Relaxed structures from a DFT study of a free-standing (001) film of 7 cation layers cut from monoclinic (P21/c) ZrO2; bare

They can include metastable forms, forms that only their symmetry keeps from distorting, and reference structures, such as a clean host or a free molecule. Many lattices were held, and may come from another functional. Learned potentials proposed many of the starting structures, and made any amorphous part.

A film (28 O and 14 Zr atoms), relaxed in r2SCAN+rVV10:
42
Lattice="5.1297 0 0 0 5.2336 0 0 0 31.9" pbc="T T F"
O 4.164 1.503 6.984
O 1.366 4.18 7.307
Zr 2.933 0.226 7.892
Zr 0.19 2.782 8.121
O 1.683 1.53 8.651
O 3.742 3.903 9.035
O 4.076 1.214 9.572
O 0.951 3.557 10.059
Zr 2.603 2.375 10.486
Zr 4.879 4.986 10.843
O 1.379 0.95 11.26
O 3.301 3.893 11.799
O 3.737 1.336 12.159
O 0.519 4.27 12.743
Zr 2.195 0.21 13.114
Zr 4.439 2.819 13.51
O 0.981 1.659 13.875
O 2.874 3.932 14.478
O 3.33 1.253 14.778
O 0.088 3.525 15.398
Zr 1.772 2.371 15.752
Zr 4.01 4.988 16.149
O 0.565 0.908 16.502
O 2.452 3.869 17.122
O 2.909 1.315 17.421
O 4.801 4.277 18.026
Zr 1.345 0.202 18.39
Zr 3.588 2.826 18.786
O 0.136 1.654 19.157
O 2.047 3.951 19.741
O 2.483 1.275 20.101
O 4.404 3.564 20.641
Zr 0.905 2.368 21.057
Zr 3.181 4.99 21.414
O 4.835 0.936 21.839
O 1.707 3.83 22.329
O 2.043 1.286 22.863
O 4.1 4.147 23.25
Zr 0.465 0.164 23.778
Zr 2.851 2.842 24.008
O 4.418 1.563 24.589
O 1.62 4.119 24.916
